Relaxed structures from a DFT study of the etch step (*O)SiF3 + CF2(g) → SiF3-CF2-*O (CF2 inserting into the Si-O back bond; once the site has reacted with 1 HF) on α-quartz SiO2(0001) with 9.7 F per nm²

They can include metastable forms, forms that only their symmetry keeps from distorting, and reference structures, such as a clean host or a free molecule. Many lattices were held, and may come from another functional. Learned potentials proposed many of the starting structures, and made any amorphous part.

A slab (1 C, 17 F, 15 H, 70 O and 35 Si atoms), relaxed in r2SCAN+rVV10 with the first 56 atoms held:
138
Lattice="12.8783 0 0 -6.4392 11.153 0 0 0 25" pbc="T T F"
O 4.898 0.035 6
H 0.004 0.703 6.009
O 0.299 1.628 6
H 8.283 2.296 6.009
O 8.578 3.221 6
H 3.683 3.89 6.009
O 3.978 4.815 6
H -0.916 5.483 6.009
O -0.621 6.408 6
H 7.363 7.076 6.009
O 7.658 8.001 6
H 2.764 8.669 6.009
O 3.058 9.595 6
H -1.836 10.263 6.009
H 6.634 0.006 6.192
H 2.035 1.599 6.192
H 10.314 3.192 6.192
H 5.714 4.786 6.192
H 1.115 6.379 6.192
H -3.484 7.972 6.192
H 4.794 9.565 6.192
O 7.541 0.274 6.441
O 2.942 1.867 6.441
O -1.658 3.46 6.441
O 6.621 5.053 6.441
O 2.022 6.647 6.441
O -2.578 8.24 6.441
O 5.701 9.833 6.441
Si 4.106 0.968 7.098
Si -0.493 2.562 7.098
Si 7.786 4.155 7.098
Si 3.187 5.748 7.098
Si -1.413 7.341 7.098
Si 6.866 8.935 7.098
Si 2.267 10.528 7.098
O 9.677 0.513 7.697
O 5.077 2.107 7.697
O 0.478 3.7 7.697
O 8.757 5.293 7.697
O 4.157 6.887 7.697
O -0.442 8.48 7.697
O -5.042 10.073 7.697
O -0.869 1.538 8.291
O 7.41 3.131 8.291
O 2.81 4.724 8.291
O -1.789 6.317 8.291
O 6.49 7.911 8.291
O 1.891 9.504 8.291
O -2.709 11.097 8.291
Si 10.744 0.739 8.89
Si 6.144 2.333 8.89
Si 1.545 3.926 8.89
Si -3.054 5.519 8.89
Si 5.225 7.113 8.89
Si 0.625 8.706 8.89
Si -3.974 10.299 8.89
O 6.635 0.919 9.489
O 2.051 2.525 9.515
O 10.329 4.11 9.488
O 5.724 5.704 9.495
O 1.125 7.296 9.487
O -3.467 8.892 9.491
O 4.798 10.476 9.484
O 10.047 1.576 10.087
O 5.45 3.17 10.087
O 0.844 4.765 10.083
O 9.123 6.365 10.085
O 4.49 7.937 10.067
O -0.078 9.54 10.087
O -4.673 11.142 10.078
Si 1.721 1.472 10.703
Si 10 3.073 10.683
Si 5.395 4.665 10.689
Si 0.8 6.259 10.684
Si -3.801 7.863 10.694
Si 4.431 9.431 10.663
Si -0.139 11.036 10.684
O 2.951 9.717 11.24
O 4.834 0.147 11.303
O 0.247 1.742 11.3
O 8.53 3.346 11.286
O 3.93 4.92 11.309
O -0.666 6.522 11.3
O 7.615 8.163 11.305
O 7.38 0.087 11.874
O 2.795 1.646 11.906
O -1.799 3.266 11.871
O 6.488 4.867 11.867
O 1.892 6.46 11.861
O -2.712 8.041 11.876
O 5.474 9.583 11.877
Si 4.134 0.982 12.499
Si -0.478 2.572 12.483
Si 7.809 4.175 12.471
Si 3.192 5.745 12.49
Si -1.396 7.347 12.484
Si 6.844 8.97 12.477
Si 2.264 10.53 12.455
O 9.7 0.504 13.045
O 5.118 2.154 13.042
O -5.101 10.178 12.996
O 0.501 3.7 13.08
O 8.79 5.309 13.068
O 4.178 6.874 13.093
O -0.408 8.478 13.081
O 3.872 0.006 13.749
O -0.864 1.559 13.687
O 7.449 3.168 13.683
O 2.795 4.747 13.69
O -1.767 6.345 13.695
O 6.497 7.954 13.69
O 1.922 9.519 13.666
H -5.41 10.654 13.778
Si 10.79 0.672 14.215
Si 6.238 2.263 14.196
Si -2.986 5.462 14.233
Si 5.302 7.041 14.234
Si 0.72 8.62 14.221
Si 1.586 3.875 14.269
F 6.788 0.839 14.584
F 5.882 5.632 14.64
F 1.287 7.213 14.635
F 4.94 10.427 14.647
F 2.106 2.446 14.693
F 10.438 4.049 14.662
F -2.824 8.959 15.071
Si -2.966 10.519 15.145
F 10.125 1.303 15.482
F 5.612 2.865 15.502
F 0.843 4.529 15.482
F 9.242 6.119 15.495
F 4.661 7.657 15.523
F 0.094 9.262 15.505
F -4.456 10.848 15.541
F -2.059 11.081 16.287
C 3.545 4.123 16.74
F 4.374 4.956 17.298
F 3.525 3.084 17.527

A slab (1 C, 17 F, 15 H, 70 O and 35 Si atoms), relaxed in r2SCAN+rVV10 with the first 56 atoms held:
138
Lattice="12.8783 0 0 -6.4392 11.153 0 0 0 25" pbc="T T F"
O 4.898 0.035 6
H 0.004 0.703 6.009
O 0.299 1.628 6
H 8.283 2.296 6.009
O 8.578 3.221 6
H 3.683 3.89 6.009
O 3.978 4.815 6
H -0.916 5.483 6.009
O -0.621 6.408 6
H 7.363 7.076 6.009
O 7.658 8.001 6
H 2.764 8.669 6.009
O 3.058 9.595 6
H -1.836 10.263 6.009
H 6.634 0.006 6.192
H 2.035 1.599 6.192
H 10.314 3.192 6.192
H 5.714 4.786 6.192
H 1.115 6.379 6.192
H -3.484 7.972 6.192
H 4.794 9.565 6.192
O 7.541 0.274 6.441
O 2.942 1.867 6.441
O -1.658 3.46 6.441
O 6.621 5.053 6.441
O 2.022 6.647 6.441
O -2.578 8.24 6.441
O 5.701 9.833 6.441
Si 4.106 0.968 7.098
Si -0.493 2.562 7.098
Si 7.786 4.155 7.098
Si 3.187 5.748 7.098
Si -1.413 7.341 7.098
Si 6.866 8.935 7.098
Si 2.267 10.528 7.098
O 9.677 0.513 7.697
O 5.077 2.107 7.697
O 0.478 3.7 7.697
O 8.757 5.293 7.697
O 4.157 6.887 7.697
O -0.442 8.48 7.697
O -5.042 10.073 7.697
O -0.869 1.538 8.291
O 7.41 3.131 8.291
O 2.81 4.724 8.291
O -1.789 6.317 8.291
O 6.49 7.911 8.291
O 1.891 9.504 8.291
O -2.709 11.097 8.291
Si 10.744 0.739 8.89
Si 6.144 2.333 8.89
Si 1.545 3.926 8.89
Si -3.054 5.519 8.89
Si 5.225 7.113 8.89
Si 0.625 8.706 8.89
Si -3.974 10.299 8.89
O 6.628 0.919 9.5
O 2.068 2.529 9.511
O 10.326 4.114 9.503
O 5.733 5.707 9.491
O 1.117 7.294 9.492
O -3.45 8.899 9.49
O 4.808 10.476 9.476
O 10.052 1.576 10.089
O 5.448 3.169 10.086
O 0.837 4.757 10.083
O 9.127 6.381 10.084
O 4.479 7.935 10.06
O -0.091 9.536 10.079
O -4.673 11.143 10.079
Si 4.41 9.432 10.647
Si 1.734 1.477 10.695
Si 9.99 3.071 10.692
Si 5.393 4.666 10.68
Si 0.791 6.252 10.685
Si -3.779 7.879 10.703
Si -0.167 11.028 10.684
O 2.925 9.747 11.189
O 4.8 0.135 11.287
O 0.256 1.758 11.283
O 8.518 3.337 11.286
O 3.922 4.925 11.28
O -0.669 6.504 11.316
O 7.653 8.232 11.325
O 7.33 0.053 11.895
O 2.791 1.634 11.914
O -1.811 3.251 11.891
O 6.473 4.858 11.866
O 1.885 6.438 11.86
O -2.684 8.048 11.882
O 5.434 9.568 11.878
Si 2.235 10.509 12.438
Si 4.084 0.886 12.528
Si -0.498 2.532 12.483
Si 7.776 4.14 12.482
Si 3.187 5.724 12.48
Si -1.387 7.33 12.509
Si 6.804 8.965 12.491
O 9.636 0.508 13.039
O 8.754 5.265 13.097
O 4.152 6.845 13.112
O -0.373 8.419 13.136
O -5.289 10.223 13.141
O 5.059 1.972 13.211
O 0.463 3.627 13.168
H -5.857 10.97 13.375
O 12.006 1.427 13.61
O 7.388 3.107 13.65
O 2.812 4.68 13.65
O 6.495 7.857 13.62
O 1.969 9.445 13.618
O -2.777 10.887 13.59
O -1.801 6.323 13.7
Si 10.737 0.635 14.202
Si 5.302 6.993 14.232
Si 0.806 8.532 14.23
Si 6.251 2.172 14.28
Si 1.643 3.78 14.255
Si -3.027 5.459 14.257
F 6.929 0.798 14.643
F 2.257 2.373 14.624
F 5.855 5.576 14.641
F 1.377 7.102 14.566
F 10.401 4.062 14.73
F 4.801 10.366 14.652
C -2.836 10.616 14.904
F -2.274 9.367 15.084
F 10.14 1.35 15.454
F 9.2 6.169 15.489
F 4.702 7.647 15.519
F 0.836 0.326 15.597
F 4.407 0.34 15.596
F 5.693 2.82 15.587
F 1.069 4.386 15.575
F 0.319 9.135 15.585
F -5.027 8.992 15.812
Si -4.461 10.447 15.914
F -4.016 10.689 17.396

A slab (1 C, 17 F, 15 H, 70 O and 35 Si atoms), relaxed in r2SCAN+rVV10 with the first 56 atoms held:
138
Lattice="12.8783 0 0 -6.4392 11.153 0 0 0 25" pbc="T T F"
O 4.898 0.035 6
H 0.004 0.703 6.009
O 0.299 1.628 6
H 8.283 2.296 6.009
O 8.578 3.221 6
H 3.683 3.89 6.009
O 3.978 4.815 6
H -0.916 5.483 6.009
O -0.621 6.408 6
H 7.363 7.076 6.009
O 7.658 8.001 6
H 2.764 8.669 6.009
O 3.058 9.595 6
H -1.836 10.263 6.009
H 6.634 0.006 6.192
H 2.035 1.599 6.192
H 10.314 3.192 6.192
H 5.714 4.786 6.192
H 1.115 6.379 6.192
H -3.484 7.972 6.192
H 4.794 9.565 6.192
O 7.541 0.274 6.441
O 2.942 1.867 6.441
O -1.658 3.46 6.441
O 6.621 5.053 6.441
O 2.022 6.647 6.441
O -2.578 8.24 6.441
O 5.701 9.833 6.441
Si 4.106 0.968 7.098
Si -0.493 2.562 7.098
Si 7.786 4.155 7.098
Si 3.187 5.748 7.098
Si -1.413 7.341 7.098
Si 6.866 8.935 7.098
Si 2.267 10.528 7.098
O 9.677 0.513 7.697
O 5.077 2.107 7.697
O 0.478 3.7 7.697
O 8.757 5.293 7.697
O 4.157 6.887 7.697
O -0.442 8.48 7.697
O -5.042 10.073 7.697
O -0.869 1.538 8.291
O 7.41 3.131 8.291
O 2.81 4.724 8.291
O -1.789 6.317 8.291
O 6.49 7.911 8.291
O 1.891 9.504 8.291
O -2.709 11.097 8.291
Si 10.744 0.739 8.89
Si 6.144 2.333 8.89
Si 1.545 3.926 8.89
Si -3.054 5.519 8.89
Si 5.225 7.113 8.89
Si 0.625 8.706 8.89
Si -3.974 10.299 8.89
O 6.634 0.919 9.49
O 2.051 2.525 9.514
O 10.328 4.11 9.488
O 5.725 5.705 9.494
O 1.124 7.295 9.487
O -3.466 8.892 9.49
O 4.797 10.476 9.484
O 10.048 1.576 10.087
O 5.45 3.171 10.086
O 0.845 4.765 10.083
O 9.123 6.366 10.084
O 4.489 7.937 10.066
O -0.078 9.54 10.086
O -4.674 11.142 10.076
Si 1.721 1.472 10.702
Si 10 3.073 10.684
Si 5.396 4.666 10.689
Si 0.801 6.259 10.685
Si -3.8 7.864 10.693
Si 4.43 9.431 10.663
Si -0.14 11.036 10.685
O 2.95 9.716 11.239
O 4.834 0.146 11.305
O 0.246 1.742 11.298
O 8.53 3.343 11.289
O 3.931 4.923 11.309
O -0.665 6.52 11.302
O 7.616 8.166 11.304
O 7.379 0.087 11.874
O 2.794 1.646 11.905
O -1.797 3.267 11.87
O 6.489 4.867 11.865
O 1.894 6.46 11.86
O -2.711 8.04 11.875
O 5.473 9.584 11.876
Si 4.132 0.981 12.5
Si -0.478 2.572 12.482
Si 7.808 4.173 12.474
Si 3.194 5.747 12.491
Si -1.397 7.344 12.485
Si 6.844 8.972 12.474
Si 2.263 10.529 12.455
O 9.699 0.502 13.046
O 5.117 2.152 13.044
O -5.103 10.184 12.993
O 0.503 3.699 13.079
O 8.789 5.307 13.07
O 4.179 6.876 13.093
O -0.408 8.474 13.083
O -0.862 1.555 13.684
O 7.446 3.166 13.685
O 2.798 4.745 13.69
O -1.768 6.342 13.696
O 6.499 7.956 13.687
O 1.92 9.517 13.665
O 3.87 0.006 13.75
H -5.431 10.679 13.754
Si 10.792 0.669 14.214
Si 6.236 2.259 14.199
Si -2.986 5.457 14.234
Si 5.305 7.044 14.233
Si 0.722 8.614 14.22
Si 1.589 3.872 14.267
F 6.788 0.834 14.584
F 5.887 5.634 14.636
F 1.293 7.206 14.629
F 4.945 10.423 14.64
F 2.109 2.441 14.685
F 10.441 4.044 14.658
F -2.863 8.934 15.023
Si -2.982 10.494 15.131
F 10.131 1.296 15.484
F 5.61 2.853 15.509
F 0.846 4.52 15.482
F 9.244 6.109 15.501
F 4.667 7.662 15.522
F 0.096 9.253 15.506
F -4.462 10.842 15.54
F -2.063 11.012 16.284
C 3.546 4.141 16.739
F 4.408 4.979 17.237
F 3.499 3.156 17.592

A slab (1 C, 17 F, 15 H, 70 O and 35 Si atoms), relaxed in r2SCAN+rVV10 with the first 56 atoms held:
138
Lattice="12.8783 0 0 -6.4392 11.153 0 0 0 25" pbc="T T F"
O 4.898 0.035 6
H 0.004 0.703 6.009
O 0.299 1.628 6
H 8.283 2.296 6.009
O 8.578 3.221 6
H 3.683 3.89 6.009
O 3.978 4.815 6
H -0.916 5.483 6.009
O -0.621 6.408 6
H 7.363 7.076 6.009
O 7.658 8.001 6
H 2.764 8.669 6.009
O 3.058 9.595 6
H -1.836 10.263 6.009
H 6.634 0.006 6.192
H 2.035 1.599 6.192
H 10.314 3.192 6.192
H 5.714 4.786 6.192
H 1.115 6.379 6.192
H -3.484 7.972 6.192
H 4.794 9.565 6.192
O 7.541 0.274 6.441
O 2.942 1.867 6.441
O -1.658 3.46 6.441
O 6.621 5.053 6.441
O 2.022 6.647 6.441
O -2.578 8.24 6.441
O 5.701 9.833 6.441
Si 4.106 0.968 7.098
Si -0.493 2.562 7.098
Si 7.786 4.155 7.098
Si 3.187 5.748 7.098
Si -1.413 7.341 7.098
Si 6.866 8.935 7.098
Si 2.267 10.528 7.098
O 9.677 0.513 7.697
O 5.077 2.107 7.697
O 0.478 3.7 7.697
O 8.757 5.293 7.697
O 4.157 6.887 7.697
O -0.442 8.48 7.697
O -5.042 10.073 7.697
O -0.869 1.538 8.291
O 7.41 3.131 8.291
O 2.81 4.724 8.291
O -1.789 6.317 8.291
O 6.49 7.911 8.291
O 1.891 9.504 8.291
O -2.709 11.097 8.291
Si 10.744 0.739 8.89
Si 6.144 2.333 8.89
Si 1.545 3.926 8.89
Si -3.054 5.519 8.89
Si 5.225 7.113 8.89
Si 0.625 8.706 8.89
Si -3.974 10.299 8.89
O 6.634 0.919 9.491
O 2.051 2.525 9.513
O 10.329 4.109 9.486
O 5.723 5.704 9.495
O 1.125 7.296 9.488
O -3.466 8.892 9.49
O 4.797 10.476 9.485
O 10.047 1.576 10.086
O 5.45 3.171 10.087
O 0.845 4.765 10.083
O 9.124 6.365 10.085
O 4.49 7.937 10.067
O -0.077 9.54 10.087
O -4.674 11.142 10.077
Si 1.721 1.473 10.702
Si 9.999 3.073 10.682
Si 5.395 4.665 10.69
Si 0.801 6.259 10.685
Si -3.8 7.863 10.693
Si 4.43 9.431 10.663
Si -0.138 11.036 10.686
O 2.951 9.715 11.241
O 4.835 0.145 11.306
O 0.246 1.742 11.299
O 8.529 3.346 11.285
O 3.931 4.921 11.312
O -0.666 6.522 11.3
O 7.616 8.165 11.302
O 7.381 0.088 11.874
O 2.796 1.647 11.902
O -1.8 3.267 11.869
O 6.488 4.868 11.866
O 1.892 6.459 11.863
O -2.712 8.041 11.875
O 5.474 9.583 11.877
Si 4.134 0.983 12.498
Si -0.478 2.575 12.48
Si 7.809 4.175 12.471
Si 3.193 5.746 12.493
Si -1.396 7.347 12.483
Si 6.845 8.971 12.474
Si 2.265 10.53 12.456
O 9.702 0.502 13.046
O 5.119 2.157 13.039
O -5.1 10.181 12.992
O 0.501 3.706 13.073
O 8.79 5.31 13.066
O 4.178 6.874 13.097
O -0.407 8.477 13.08
O -0.862 1.562 13.685
O 7.45 3.168 13.683
O 2.796 4.747 13.695
O -1.767 6.346 13.696
O 6.5 7.955 13.687
O 1.921 9.519 13.668
O 3.871 0.013 13.752
H -5.415 10.664 13.767
Si 10.794 0.673 14.214
Si 6.237 2.264 14.194
Si -2.987 5.462 14.232
Si 5.306 7.043 14.233
Si 0.719 8.62 14.221
Si 1.584 3.871 14.266
F 6.786 0.839 14.583
F 5.886 5.633 14.638
F 1.286 7.212 14.637
F 4.948 10.429 14.645
F 2.096 2.435 14.673
F 10.437 4.049 14.66
F -2.837 8.947 15.037
Si -2.974 10.506 15.137
F 10.129 1.302 15.482
F 5.61 2.865 15.501
F 0.836 4.518 15.478
F 9.241 6.119 15.495
F 4.67 7.66 15.524
F 0.091 9.262 15.504
F -4.462 10.835 15.536
F -2.067 11.046 16.289
C 3.527 4.124 16.727
F 4.328 5.038 17.193
F 3.581 3.152 17.592

A slab (1 C, 17 F, 15 H, 70 O and 35 Si atoms), relaxed in r2SCAN+rVV10 with the first 56 atoms held:
138
Lattice="12.8783 0 0 -6.4392 11.153 0 0 0 25" pbc="T T F"
O 4.898 0.035 6
H 0.004 0.703 6.009
O 0.299 1.628 6
H 8.283 2.296 6.009
O 8.578 3.221 6
H 3.683 3.89 6.009
O 3.978 4.815 6
H -0.916 5.483 6.009
O -0.621 6.408 6
H 7.363 7.076 6.009
O 7.658 8.001 6
H 2.764 8.669 6.009
O 3.058 9.595 6
H -1.836 10.263 6.009
H 6.634 0.006 6.192
H 2.035 1.599 6.192
H 10.314 3.192 6.192
H 5.714 4.786 6.192
H 1.115 6.379 6.192
H -3.484 7.972 6.192
H 4.794 9.565 6.192
O 7.541 0.274 6.441
O 2.942 1.867 6.441
O -1.658 3.46 6.441
O 6.621 5.053 6.441
O 2.022 6.647 6.441
O -2.578 8.24 6.441
O 5.701 9.833 6.441
Si 4.106 0.968 7.098
Si -0.493 2.562 7.098
Si 7.786 4.155 7.098
Si 3.187 5.748 7.098
Si -1.413 7.341 7.098
Si 6.866 8.935 7.098
Si 2.267 10.528 7.098
O 9.677 0.513 7.697
O 5.077 2.107 7.697
O 0.478 3.7 7.697
O 8.757 5.293 7.697
O 4.157 6.887 7.697
O -0.442 8.48 7.697
O -5.042 10.073 7.697
O -0.869 1.538 8.291
O 7.41 3.131 8.291
O 2.81 4.724 8.291
O -1.789 6.317 8.291
O 6.49 7.911 8.291
O 1.891 9.504 8.291
O -2.709 11.097 8.291
Si 10.744 0.739 8.89
Si 6.144 2.333 8.89
Si 1.545 3.926 8.89
Si -3.054 5.519 8.89
Si 5.225 7.113 8.89
Si 0.625 8.706 8.89
Si -3.974 10.299 8.89
O 6.637 0.92 9.49
O 2.051 2.524 9.513
O 10.325 4.108 9.486
O 5.719 5.704 9.498
O 1.126 7.297 9.492
O -3.461 8.893 9.489
O 4.799 10.476 9.482
O 10.046 1.575 10.087
O 5.45 3.17 10.087
O 0.845 4.765 10.082
O 9.125 6.366 10.085
O 4.491 7.938 10.067
O -0.077 9.541 10.086
O -4.675 11.141 10.077
Si 1.72 1.472 10.701
Si 9.996 3.072 10.682
Si 5.393 4.664 10.692
Si 0.802 6.258 10.688
Si -3.795 7.865 10.693
Si 4.432 9.432 10.662
Si -0.137 11.037 10.685
O 2.953 9.718 11.24
O 4.837 0.149 11.303
O 0.245 1.743 11.297
O 8.527 3.343 11.287
O 3.929 4.913 11.318
O -0.664 6.519 11.303
O 7.62 8.171 11.299
O 7.381 0.087 11.875
O 2.795 1.646 11.901
O -1.801 3.27 11.868
O 6.487 4.867 11.867
O 1.893 6.453 11.866
O -2.707 8.041 11.876
O 5.476 9.587 11.874
Si 4.134 0.983 12.496
Si -0.478 2.58 12.477
Si 7.807 4.174 12.472
Si 3.192 5.738 12.5
Si -1.394 7.344 12.487
Si 6.848 8.976 12.47
Si 2.266 10.531 12.456
O 9.703 0.505 13.046
O 5.114 2.158 13.042
O -5.099 10.186 12.992
O 0.501 3.713 13.065
O 8.788 5.309 13.067
O 4.178 6.868 13.1
O -0.401 8.471 13.085
O 3.873 0.007 13.747
O -0.862 1.57 13.684
O 7.446 3.169 13.686
O 2.796 4.74 13.704
O -1.769 6.344 13.698
O 6.504 7.956 13.678
O 1.925 9.519 13.667
H -5.416 10.669 13.766
Si 10.797 0.676 14.212
Si 6.233 2.265 14.198
Si -2.99 5.46 14.234
Si 5.309 7.048 14.232
Si 0.728 8.614 14.222
Si 1.58 3.862 14.266
F 6.782 0.841 14.587
F 5.891 5.642 14.646
F 1.302 7.209 14.636
F 4.954 10.432 14.638
F 2.068 2.412 14.652
F 10.433 4.047 14.662
F -2.832 8.931 15.018
Si -2.963 10.49 15.128
F 10.133 1.3 15.484
F 5.606 2.869 15.504
F 0.819 4.51 15.472
F 9.236 6.115 15.496
F 4.675 7.68 15.517
F 0.103 9.251 15.509
F -4.446 10.822 15.544
F -2.043 11.016 16.277
C 3.455 4.106 16.678
F 4.153 5.151 17.018
F 3.621 3.254 17.646

A slab (1 C, 17 F, 15 H, 70 O and 35 Si atoms), relaxed in r2SCAN+rVV10 with the first 56 atoms held:
138
Lattice="12.8783 0 0 -6.4392 11.153 0 0 0 25" pbc="T T F"
O 4.898 0.035 6
H 0.004 0.703 6.009
O 0.299 1.628 6
H 8.283 2.296 6.009
O 8.578 3.221 6
H 3.683 3.89 6.009
O 3.978 4.815 6
H -0.916 5.483 6.009
O -0.621 6.408 6
H 7.363 7.076 6.009
O 7.658 8.001 6
H 2.764 8.669 6.009
O 3.058 9.595 6
H -1.836 10.263 6.009
H 6.634 0.006 6.192
H 2.035 1.599 6.192
H 10.314 3.192 6.192
H 5.714 4.786 6.192
H 1.115 6.379 6.192
H -3.484 7.972 6.192
H 4.794 9.565 6.192
O 7.541 0.274 6.441
O 2.942 1.867 6.441
O -1.658 3.46 6.441
O 6.621 5.053 6.441
O 2.022 6.647 6.441
O -2.578 8.24 6.441
O 5.701 9.833 6.441
Si 4.106 0.968 7.098
Si -0.493 2.562 7.098
Si 7.786 4.155 7.098
Si 3.187 5.748 7.098
Si -1.413 7.341 7.098
Si 6.866 8.935 7.098
Si 2.267 10.528 7.098
O 9.677 0.513 7.697
O 5.077 2.107 7.697
O 0.478 3.7 7.697
O 8.757 5.293 7.697
O 4.157 6.887 7.697
O -0.442 8.48 7.697
O -5.042 10.073 7.697
O -0.869 1.538 8.291
O 7.41 3.131 8.291
O 2.81 4.724 8.291
O -1.789 6.317 8.291
O 6.49 7.911 8.291
O 1.891 9.504 8.291
O -2.709 11.097 8.291
Si 10.744 0.739 8.89
Si 6.144 2.333 8.89
Si 1.545 3.926 8.89
Si -3.054 5.519 8.89
Si 5.225 7.113 8.89
Si 0.625 8.706 8.89
Si -3.974 10.299 8.89
O 6.634 0.919 9.49
O 2.051 2.525 9.515
O 10.328 4.109 9.487
O 5.723 5.704 9.495
O 1.125 7.296 9.488
O -3.466 8.892 9.49
O 4.798 10.476 9.484
O 10.047 1.576 10.087
O 5.45 3.17 10.087
O 0.844 4.765 10.083
O 9.124 6.365 10.085
O 4.49 7.937 10.067
O -0.078 9.54 10.087
O -4.673 11.141 10.077
Si 1.721 1.472 10.702
Si 9.999 3.073 10.682
Si 5.395 4.665 10.69
Si 0.801 6.259 10.685
Si -3.8 7.864 10.693
Si 4.431 9.431 10.663
Si -0.138 11.036 10.685
O 2.951 9.716 11.241
O 4.835 0.145 11.305
O 0.246 1.741 11.299
O 8.529 3.345 11.287
O 3.93 4.92 11.312
O -0.666 6.523 11.3
O 7.616 8.165 11.303
O 7.381 0.088 11.874
O 2.795 1.646 11.904
O -1.798 3.268 11.869
O 6.488 4.868 11.866
O 1.891 6.458 11.863
O -2.712 8.042 11.876
O 5.474 9.584 11.877
Si 4.134 0.982 12.499
Si -0.478 2.574 12.48
Si 7.809 4.176 12.472
Si 3.192 5.745 12.493
Si -1.396 7.348 12.484
Si 6.845 8.971 12.475
Si 2.265 10.531 12.456
O 9.702 0.504 13.045
O 5.118 2.155 13.04
O -5.1 10.18 12.995
O 0.503 3.704 13.072
O 8.789 5.311 13.067
O 4.177 6.874 13.094
O -0.407 8.478 13.081
O -0.863 1.563 13.686
O 7.448 3.17 13.684
O 2.797 4.747 13.695
O -1.767 6.347 13.696
O 6.499 7.955 13.688
O 1.921 9.52 13.667
O 3.872 0.009 13.751
H -5.411 10.658 13.774
Si 10.793 0.673 14.214
Si 6.236 2.265 14.195
Si -2.988 5.464 14.233
Si 5.303 7.044 14.233
Si 0.719 8.622 14.221
Si 1.585 3.872 14.266
F 6.786 0.841 14.585
F 5.883 5.634 14.64
F 1.286 7.215 14.638
F 4.947 10.429 14.644
F 2.097 2.437 14.679
F 10.436 4.05 14.662
F -2.822 8.964 15.077
Si -2.967 10.523 15.148
F 10.129 1.302 15.482
F 5.607 2.866 15.501
F 0.834 4.522 15.476
F 9.241 6.122 15.495
F 4.664 7.662 15.522
F 0.092 9.266 15.504
F -4.457 10.849 15.542
F -2.062 11.088 16.29
C 3.521 4.129 16.725
F 4.322 5.045 17.188
F 3.573 3.161 17.596

A slab (1 C, 17 F, 15 H, 70 O and 35 Si atoms), relaxed in r2SCAN+rVV10 with the first 56 atoms held:
138
Lattice="12.8783 0 0 -6.4392 11.153 0 0 0 25" pbc="T T F"
O 4.898 0.035 6
H 0.004 0.703 6.009
O 0.299 1.628 6
H 8.283 2.296 6.009
O 8.578 3.221 6
H 3.683 3.89 6.009
O 3.978 4.815 6
H -0.916 5.483 6.009
O -0.621 6.408 6
H 7.363 7.076 6.009
O 7.658 8.001 6
H 2.764 8.669 6.009
O 3.058 9.595 6
H -1.836 10.263 6.009
H 6.634 0.006 6.192
H 2.035 1.599 6.192
H 10.314 3.192 6.192
H 5.714 4.786 6.192
H 1.115 6.379 6.192
H -3.484 7.972 6.192
H 4.794 9.565 6.192
O 7.541 0.274 6.441
O 2.942 1.867 6.441
O -1.658 3.46 6.441
O 6.621 5.053 6.441
O 2.022 6.647 6.441
O -2.578 8.24 6.441
O 5.701 9.833 6.441
Si 4.106 0.968 7.098
Si -0.493 2.562 7.098
Si 7.786 4.155 7.098
Si 3.187 5.748 7.098
Si -1.413 7.341 7.098
Si 6.866 8.935 7.098
Si 2.267 10.528 7.098
O 9.677 0.513 7.697
O 5.077 2.107 7.697
O 0.478 3.7 7.697
O 8.757 5.293 7.697
O 4.157 6.887 7.697
O -0.442 8.48 7.697
O -5.042 10.073 7.697
O -0.869 1.538 8.291
O 7.41 3.131 8.291
O 2.81 4.724 8.291
O -1.789 6.317 8.291
O 6.49 7.911 8.291
O 1.891 9.504 8.291
O -2.709 11.097 8.291
Si 10.744 0.739 8.89
Si 6.144 2.333 8.89
Si 1.545 3.926 8.89
Si -3.054 5.519 8.89
Si 5.225 7.113 8.89
Si 0.625 8.706 8.89
Si -3.974 10.299 8.89
O 6.636 0.906 9.449
O 2.059 2.529 9.525
O 10.337 4.107 9.477
O 5.679 5.695 9.51
O 1.124 7.292 9.473
O -3.479 8.883 9.482
O 4.798 10.48 9.488
O 10.041 1.577 10.081
O 5.454 3.16 10.104
O 0.847 4.765 10.082
O 9.134 6.348 10.094
O 4.499 7.948 10.069
O -0.064 9.541 10.097
O -4.649 11.141 10.091
Si 1.737 1.475 10.715
Si 10.017 3.074 10.68
Si 5.382 4.657 10.716
Si 0.804 6.262 10.674
Si -3.799 7.847 10.684
Si 4.451 9.439 10.678
Si -0.11 11.048 10.666
O 4.873 0.174 11.305
O 0.264 1.727 11.31
O 8.554 3.363 11.292
O -0.664 6.522 11.288
O 7.61 8.098 11.293
O 2.98 9.723 11.283
O 3.932 4.879 11.398
O 7.42 0.156 11.825
O -1.764 3.256 11.849
O 1.899 6.476 11.843
O 2.817 1.634 11.92
O 6.503 4.873 11.86
O -2.694 8.061 11.85
O 5.522 9.604 11.866
Si 2.286 10.603 12.45
Si 4.153 0.964 12.509
Si -0.463 2.551 12.494
Si 7.811 4.17 12.478
Si 3.181 5.776 12.526
Si -1.39 7.344 12.475
Si 6.87 8.95 12.462
H -4.13 10.069 12.926
O 9.733 0.571 13.02
O -5.09 10.162 12.99
O 0.53 3.677 13.07
O 8.779 5.295 13.117
O 4.183 6.911 13.083
O -0.384 8.452 13.083
O 5.066 2.086 13.212
O -2.596 10.919 13.62
O -0.844 1.567 13.712
O 7.429 3.143 13.657
O -1.776 6.333 13.669
O 6.509 7.953 13.682
O 1.866 9.668 13.689
O 2.699 4.886 13.787
Si 10.809 0.674 14.218
Si -2.934 5.381 14.225
Si 5.306 7.058 14.231
Si 0.7 8.73 14.242
Si 6.261 2.258 14.29
Si 1.347 4.217 14.344
F 10.542 3.953 14.517
F 5.87 5.637 14.619
F -3.512 8.336 14.583
F 4.894 10.398 14.614
F 6.879 0.858 14.651
F 1.409 7.423 14.736
F 2.354 0.827 14.9
C -3.066 11.083 14.906
F 0.406 5.185 15.14
F 1.742 3.113 15.374
F 10.138 1.288 15.491
F 4.679 7.67 15.526
F -0.049 9.36 15.466
F 5.718 2.921 15.595
F 9.379 5.89 15.594
F 4.355 0.491 15.674
Si -3.66 9.443 15.691
F -5.149 9.553 16.143
F -2.765 9.071 16.915
